Relaxed structures: Fm-3m NaCl(110) on R-3 Zn2SiO4(11-20)

7 cells of NaCl(110) on 2 of Zn2SiO4(11-20), with [1-1-1] along [0001]; the film is strained by +1.3% and −3.5% in the plane and +1.3% along its normal. The learned potential PET-MAD placed the film on the substrate, for up to three pairs of terminations. DFT then relaxed up to 6 Å on each side of the interface, with the rest of the substrate held and the rest of the film rigid, and the same atoms of each slab alone.

The interface (70 Cl, 70 Na, 144 O, 36 Si and 72 Zn atoms), relaxed in r2SCAN+rVV10:
392
Lattice="3.3351 8.6613 0 -13.8841 8.6613 0 0 0 53.76" pbc="T T F"
O 0.074 4.381 6.872
O -5.2 13.042 6.872
O -7.617 6.922 7.011
O 0.992 6.922 7.011
O -13.158 8.272 6.968
O -4.549 8.272 6.968
Zn -6.396 8.157 7.617
Zn 2.213 8.157 7.617
Si -7.967 5.581 7.777
Si 0.643 5.581 7.777
Zn -0.366 3.01 7.972
Zn -5.641 11.672 7.972
O -3.559 5.877 8.201
O -8.833 14.539 8.201
Si -3.969 7.501 8.257
Si -9.244 16.163 8.257
Zn -4.907 4.579 8.418
Zn -10.181 13.241 8.418
O -6.715 4.941 8.707
O 1.895 4.941 8.707
O -9.876 11.324 8.704
O -1.266 11.324 8.704
O -11.213 8.242 8.84
O -2.603 8.242 8.84
O -8.058 9.28 8.833
O 0.551 9.281 8.833
Zn -11.358 10.128 8.822
Zn -2.749 10.128 8.822
O -2.046 3.193 8.884
O -7.321 11.854 8.884
O -9.046 5.96 9.001
O -0.436 5.96 9.001
O 0.732 2.069 9.182
O -5.301 7.55 9.213
O -4.542 10.73 9.182
O -10.576 16.211 9.213
Zn -2.122 5.13 9.323
Zn -9.284 7.847 9.314
Zn -0.674 7.847 9.314
Zn -7.396 13.791 9.323
Si -3.159 2.108 9.352
Si -8.434 10.769 9.352
Zn -6.933 5.185 10.625
Zn 1.677 5.185 10.625
Si 0.685 2.236 10.819
Si -4.589 10.897 10.819
O -3.369 2.154 10.981
Zn -5.728 8.023 10.971
Zn 2.882 8.023 10.971
O -8.643 10.815 10.981
O -2.503 5.146 11.241
O -11.683 10.373 11.211
O -3.073 10.373 11.211
O -7.778 13.807 11.241
O 0.448 3.774 11.278
O -9.655 7.919 11.292
O -1.045 7.919 11.292
O -4.826 12.435 11.278
O -5.117 4.74 11.429
O -7.254 6.921 11.357
O 1.355 6.921 11.357
O -10.392 13.402 11.429
O -0.405 1.232 11.452
O -5.68 9.893 11.452
O -4.105 7.253 11.711
O -9.38 15.915 11.711
Zn -11.337 8.566 11.937
Zn -2.728 8.566 11.937
Zn -10.229 11.502 11.89
Zn -1.62 11.502 11.89
Si -3.87 5.677 11.958
Si -9.145 14.338 11.958
Zn -2.073 1.642 12.338
Si -8.49 7.419 12.295
Si 0.12 7.419 12.295
Zn -7.348 10.303 12.338
Zn -1.02 4.559 12.365
Zn -6.295 13.22 12.365
O -8.933 6.162 13.248
O -0.324 6.162 13.248
O -7.928 8.656 13.19
O 0.681 8.656 13.19
O -1.593 3.107 13.512
O -6.867 11.769 13.512
O -3.682 5.554 13.575
O -8.956 14.215 13.575
O -10.225 11.161 13.839
O -1.616 11.161 13.839
O -11.23 8.667 13.896
O -2.621 8.667 13.896
Zn -4.254 4.102 14.722
Zn -3.202 7.02 14.749
Zn -9.529 12.764 14.722
Zn -8.476 15.681 14.749
Si -10.669 9.904 14.792
Si -2.059 9.904 14.792
Si -1.369 3.008 15.131
Zn -7.709 8.755 15.127
Zn 0.9 8.755 15.127
Si -6.644 11.669 15.131
Zn -8.833 5.865 15.198
Zn -0.223 5.865 15.198
O -1.096 1.449 15.51
O -6.37 10.11 15.51
O -0.102 3.948 15.575
O -5.377 12.609 15.575
O -9.422 9.429 15.731
O -0.813 9.429 15.731
O -2.748 3.544 15.817
O -7.351 6.967 15.782
O 1.259 6.967 15.782
O -11.858 10.375 15.813
O -3.249 10.375 15.813
O -8.023 12.206 15.817
O -5.65 4.897 15.87
O -4.75 7.432 15.863
O -10.925 13.559 15.87
O -10.024 16.093 15.863
O -1.85 6.514 16.041
O -7.125 15.175 16.041
Zn -13.397 9.318 16.332
Zn -4.788 9.318 16.332
Si -5.924 6.431 16.38
Zn -12.231 12.191 16.376
Zn -3.621 12.191 16.376
Si -11.198 15.092 16.38
Zn -3.124 3.675 17.713
Si -1.988 6.561 17.665
Zn -9.565 9.463 17.669
Zn -0.956 9.463 17.669
Zn -8.399 12.336 17.713
Si -7.263 15.223 17.665
O -6.062 6.479 18.004
O -11.336 15.14 18.004
O 0.111 0.787 18.228
O -3.162 5.56 18.182
O -10.871 8.095 18.174
O -2.262 8.095 18.174
O -5.164 9.448 18.228
O -9.938 11.278 18.232
O -1.328 11.278 18.232
O -8.437 14.221 18.182
O -9.171 6.025 18.263
O -0.561 6.025 18.263
O -12.373 12.224 18.314
O -3.764 12.224 18.314
O -1.542 2.882 18.535
O -7.809 9.044 18.47
O 0.8 9.044 18.47
O -6.816 11.543 18.535
Zn -7.689 7.127 18.847
Zn 0.921 7.127 18.847
Si -1.268 1.323 18.914
Zn -0.202 4.237 18.918
Si -6.543 9.984 18.914
Zn -5.477 12.898 18.918
Zn -4.71 5.973 19.296
Zn -12.267 8.89 19.323
Zn -3.658 8.89 19.323
Si -11.127 11.749 19.253
Si -2.518 11.749 19.253
Zn -9.985 14.634 19.296
O -5.291 4.325 20.148
O -10.565 12.987 20.148
O -11.571 10.492 20.206
O -2.961 10.492 20.206
O -1.044 1.223 20.533
O -4.23 7.438 20.47
O -6.319 9.885 20.533
O -9.505 16.099 20.47
O -7.588 6.83 20.797
O 1.022 6.83 20.797
O 0.016 4.336 20.855
O -5.258 12.997 20.855
Zn -0.564 2.689 21.707
Zn -6.891 8.433 21.68
Zn 1.718 8.433 21.68
Zn -5.839 11.35 21.707
Si -8.031 5.573 21.75
Si 0.578 5.573 21.75
Zn -5.117 4.414 22.097
Si -4.006 7.329 22.092
Zn -11.456 10.206 22.14
Zn -10.35 13.126 22.081
Si -9.262 16.017 22.08
Zn -2.855 10.152 22.159
O -3.758 5.755 22.407
O -11.323 8.296 22.505
O -8.997 14.457 22.471
O -2.73 8.248 22.556
O -2.153 3.038 22.734
O -6.808 5.122 22.732
O 1.826 5.093 22.672
O -10.629 16.582 22.738
O -9.242 6.039 22.775
O -0.62 6.039 22.76
O -5.389 7.888 22.76
O -8.32 9.236 22.786
O 0.246 9.193 22.793
O -1.424 11.299 22.788
O -7.394 11.793 22.804
O -10.004 11.341 22.903
O 0.833 2.227 22.975
O -4.471 10.886 22.984
Zn -2.153 4.938 23.138
Si -8.502 10.749 23.347
Si 0.021 10.725 23.311
Zn -9.603 7.852 23.362
Zn -7.455 13.679 23.364
Zn -0.989 7.818 23.486
Si 0.622 2.267 24.595
Zn 1.433 5.222 24.581
Zn 2.848 7.995 24.618
Si -4.644 10.892 24.603
Zn -6.93 5.179 24.695
Zn -5.73 7.955 24.676
O 1.151 7.125 24.791
O -0.086 10.753 24.948
O -0.521 1.22 25.046
O -2.53 4.913 24.995
O -5.873 9.9 25.021
O -8.634 10.778 24.981
O 0.287 3.766 25.1
Zn -10.376 11.591 25.09
O -7.371 7.032 25.189
O -4.107 7.073 25.234
O -3.234 10.32 25.212
O -11.835 10.384 25.247
O -4.925 12.416 25.168
O -9.863 7.922 25.289
O -7.979 13.667 25.26
O -10.646 13.441 25.387
O -5.184 4.685 25.491
O -1.221 7.868 25.482
O -9.505 15.846 25.487
Zn -1.731 11.435 25.713
Si -3.805 5.568 25.801
Zn -11.576 8.566 25.931
Zn -2.984 8.502 25.97
Si -9.331 14.289 25.992
Si 0.222 7.406 26.143
Zn -2.05 1.561 26.183
Si -8.594 7.432 26.23
Zn -6.375 13.245 26.216
Zn -7.321 10.075 26.272
Zn -1.18 4.781 26.365
O 0.202 5.975 26.905
O 0.96 8.549 26.995
O -9.026 6.128 27.078
O -8.177 8.664 27.204
O -3.218 5.522 27.294
Cl -4.624 8.79 27.639
O -9.373 14.135 27.57
Na -11.676 13.796 27.762
Cl -1.11 2.908 27.861
Cl -1.65 10.805 28.017
Cl -6.85 11.683 27.992
Cl -12.022 9.003 28.248
Na -3.358 3.972 28.794
Na -9.468 9.41 28.872
Na -3.456 6.93 29.032
Na -4.149 10.878 29.003
Na -8.48 5.683 29.106
Na 1.512 8.377 29.064
Cl -5.929 5.845 29.215
Cl -0.951 7.505 29.382
Na -8.918 15.216 29.401
Cl -11.419 14.916 30.576
Cl -9.263 7.532 30.827
Cl -10.237 11.237 30.78
Na -6.461 7.944 30.893
Na -12.931 10.479 30.884
Cl -1.794 1.407 31.069
Na -0.261 5.708 31.083
Cl -3.925 8.894 31.088
Na -1.183 9.385 31.099
Na -7.642 11.877 31.069
Cl -4.986 12.452 31.051
Cl -2.94 5.014 31.174
Na -5.617 4.459 31.336
Na -10.795 13.148 32.822
Cl 0.428 3.809 32.874
Na 2.068 8.117 32.914
Cl -12.511 8.766 32.933
Na -9.871 9.364 32.896
Cl -7.153 9.94 32.874
Cl -8.142 13.723 32.918
Na -2.298 3.182 33.037
Na -8.846 5.745 32.977
Na -3.365 6.968 33
Cl -1.732 11.21 33.028
Cl -6.122 6.335 33.08
Cl -0.647 7.536 33.073
Na -4.477 10.611 33.056
Cl -1.837 1.348 34.971
Na -5.566 4.442 34.971
Cl -2.868 5.06 34.971
Na -0.17 5.679 34.971
Cl -9.295 7.535 34.971
Na -6.596 8.154 34.971
Cl -3.898 8.772 34.971
Na -1.2 9.391 34.971
Na -13.023 10.628 34.971
Cl -10.325 11.247 34.971
Na -7.627 11.866 34.971
Cl -4.929 12.484 34.971
Cl -11.356 14.959 34.971
Na -8.658 15.578 34.971
Na -2.353 3.204 36.958
Cl 0.346 3.823 36.958
Na -8.779 5.679 36.958
Cl -6.081 6.298 36.958
Na -3.383 6.916 36.958
Cl -0.685 7.535 36.958
Na 2.013 8.154 36.958
Cl -12.508 8.772 36.958
Na -9.81 9.391 36.958
Cl -7.112 10.01 36.958
Na -4.414 10.628 36.958
Cl -1.716 11.247 36.958
Na -10.84 13.103 36.958
Cl -8.142 13.722 36.958
Cl -1.837 1.348 38.946
Na -5.566 4.442 38.946
Cl -2.868 5.06 38.946
Na -0.17 5.679 38.946
Cl -9.295 7.535 38.946
Na -6.596 8.154 38.946
Cl -3.898 8.772 38.946
Na -1.2 9.391 38.946
Na -13.023 10.628 38.946
Cl -10.325 11.247 38.946
Na -7.627 11.866 38.946
Cl -4.929 12.484 38.946
Cl -11.356 14.959 38.946
Na -8.658 15.578 38.946
Na -2.353 3.204 40.934
Cl 0.346 3.823 40.934
Na -8.779 5.679 40.934
Cl -6.081 6.298 40.934
Na -3.383 6.916 40.934
Cl -0.685 7.535 40.934
Na 2.013 8.154 40.934
Cl -12.508 8.772 40.934
Na -9.81 9.391 40.934
Cl -7.112 10.01 40.934
Na -4.414 10.628 40.934
Cl -1.716 11.247 40.934
Na -10.84 13.103 40.934
Cl -8.142 13.722 40.934
Cl -1.836 1.348 42.938
Na -5.568 4.443 42.891
Cl -2.867 5.06 42.938
Na -0.172 5.68 42.891
Cl -9.294 7.535 42.938
Na -6.598 8.155 42.891
Cl -3.897 8.772 42.938
Na -1.202 9.392 42.891
Na -13.025 10.629 42.891
Cl -10.324 11.247 42.938
Na -7.629 11.867 42.891
Cl -4.928 12.484 42.938
Cl -11.355 14.959 42.938
Na -8.66 15.579 42.891
Cl 0.349 3.825 44.881
Cl -6.077 6.3 44.881
Cl -0.681 7.537 44.881
Cl -12.504 8.774 44.881
Cl -7.108 10.011 44.881
Cl -1.712 11.249 44.881
Cl -8.139 13.724 44.881
Na -2.346 3.208 44.975
Na -8.773 5.682 44.975
Na -3.377 6.92 44.975
Na 2.02 8.157 44.975
Na -9.803 9.394 44.975
Na -4.407 10.632 44.975
Na -10.834 13.106 44.975
Na -5.561 4.442 46.725
Na -0.165 5.679 46.725
Na -6.592 8.154 46.725
Na -1.196 9.391 46.725
Na -13.019 10.629 46.725
Na -7.623 11.866 46.725
Na -8.653 15.578 46.725
Cl -1.832 1.349 46.924
Cl -2.862 5.061 46.924
Cl -9.289 7.536 46.924
Cl -3.893 8.773 46.924
Cl -10.32 11.248 46.924
Cl -4.924 12.485 46.924
Cl -11.35 14.96 46.924

The strained slab of Fm-3m NaCl(110) alone (70 Cl and 70 Na atoms), relaxed in r2SCAN+rVV10:
140
Lattice="3.3351 8.6613 0 -13.8841 8.6613 0 0 0 32" pbc="T T F"
Cl 0.337 3.833 7.03
Cl -6.088 6.309 7.034
Cl -0.689 7.546 7.029
Cl -12.509 8.783 7.03
Cl -7.115 10.021 7.026
Cl -1.719 11.256 7.031
Cl -8.151 13.734 7.032
Na -2.361 3.215 7.227
Na -8.79 5.689 7.227
Na -3.389 6.928 7.226
Na 2.009 8.164 7.223
Na -9.812 9.405 7.224
Na -4.418 10.642 7.223
Na -10.851 13.111 7.223
Na -5.572 4.453 8.972
Na -0.176 5.692 8.972
Na -6.601 8.168 8.974
Na -1.205 9.402 8.973
Na -13.028 10.64 8.972
Na -7.634 11.88 8.973
Na -8.664 15.593 8.973
Cl -1.843 1.359 9.075
Cl -2.874 5.074 9.074
Cl -9.301 7.549 9.074
Cl -3.905 8.786 9.074
Cl -10.333 11.259 9.074
Cl -4.937 12.495 9.074
Cl -11.363 14.971 9.071
Cl 0.341 3.835 11.019
Cl -6.088 6.308 11.02
Cl -0.693 7.545 11.02
Cl -12.516 8.783 11.021
Cl -7.118 10.022 11.015
Cl -1.72 11.258 11.018
Cl -8.149 13.734 11.019
Na -2.355 3.216 11.063
Na -8.786 5.691 11.066
Na -3.393 6.928 11.067
Na 2.003 8.162 11.064
Na -9.818 9.403 11.064
Na -4.417 10.641 11.063
Na -10.845 13.116 11.064
Cl -1.843 1.36 13.021
Na -5.571 4.453 13.021
Cl -2.873 5.072 13.021
Na -0.175 5.69 13.021
Cl -9.3 7.546 13.021
Na -6.602 8.165 13.021
Cl -3.904 8.784 13.021
Na -1.206 9.402 13.021
Na -13.029 10.64 13.021
Cl -10.331 11.258 13.021
Na -7.633 11.877 13.021
Cl -4.934 12.496 13.021
Cl -11.361 14.97 13.021
Na -8.663 15.589 13.021
Na -2.358 3.216 15.009
Cl 0.34 3.834 15.009
Na -8.785 5.69 15.009
Cl -6.087 6.309 15.009
Na -3.389 6.928 15.009
Cl -0.691 7.546 15.009
Na 2.008 8.165 15.009
Cl -12.514 8.784 15.009
Na -9.815 9.402 15.009
Cl -7.117 10.021 15.009
Na -4.419 10.64 15.009
Cl -1.721 11.258 15.009
Na -10.846 13.114 15.009
Cl -8.148 13.733 15.009
Cl -1.843 1.36 16.996
Na -5.571 4.453 16.996
Cl -2.873 5.072 16.996
Na -0.175 5.69 16.996
Cl -9.3 7.546 16.996
Na -6.602 8.165 16.996
Cl -3.904 8.784 16.996
Na -1.206 9.402 16.996
Na -13.029 10.64 16.996
Cl -10.331 11.258 16.996
Na -7.633 11.877 16.996
Cl -4.934 12.496 16.996
Cl -11.361 14.97 16.996
Na -8.663 15.589 16.996
Na -2.358 3.216 18.984
Cl 0.34 3.834 18.984
Na -8.785 5.69 18.984
Cl -6.087 6.309 18.984
Na -3.389 6.928 18.984
Cl -0.691 7.546 18.984
Na 2.008 8.165 18.984
Cl -12.514 8.784 18.984
Na -9.815 9.402 18.984
Cl -7.117 10.021 18.984
Na -4.419 10.64 18.984
Cl -1.721 11.258 18.984
Na -10.846 13.114 18.984
Cl -8.148 13.733 18.984
Na -5.573 4.454 20.941
Na -0.177 5.691 20.941
Na -6.604 8.166 20.941
Na -1.208 9.403 20.941
Na -13.031 10.641 20.941
Na -7.635 11.878 20.941
Na -8.665 15.59 20.941
Cl -1.842 1.359 20.989
Cl -2.872 5.071 20.989
Cl -9.299 7.546 20.989
Cl -3.903 8.783 20.989
Cl -10.33 11.258 20.989
Cl -4.933 12.495 20.989
Cl -11.36 14.97 20.989
Cl 0.344 3.836 22.931
Cl -6.083 6.311 22.931
Cl -0.687 7.548 22.931
Cl -12.51 8.786 22.931
Cl -7.114 10.023 22.931
Cl -1.717 11.26 22.931
Cl -8.144 13.735 22.931
Na -2.352 3.219 23.025
Na -8.778 5.694 23.025
Na -3.382 6.931 23.025
Na 2.014 8.168 23.025
Na -9.809 9.406 23.025
Na -4.413 10.643 23.025
Na -10.84 13.118 23.025
Na -5.567 4.453 24.776
Na -0.171 5.691 24.776
Na -6.597 8.165 24.776
Na -1.201 9.403 24.776
Na -13.024 10.64 24.776
Na -7.628 11.877 24.776
Na -8.659 15.589 24.776
Cl -1.837 1.361 24.974
Cl -2.868 5.073 24.974
Cl -9.295 7.547 24.974
Cl -3.898 8.785 24.974
Cl -10.325 11.259 24.974
Cl -4.929 12.497 24.974
Cl -11.356 14.971 24.974
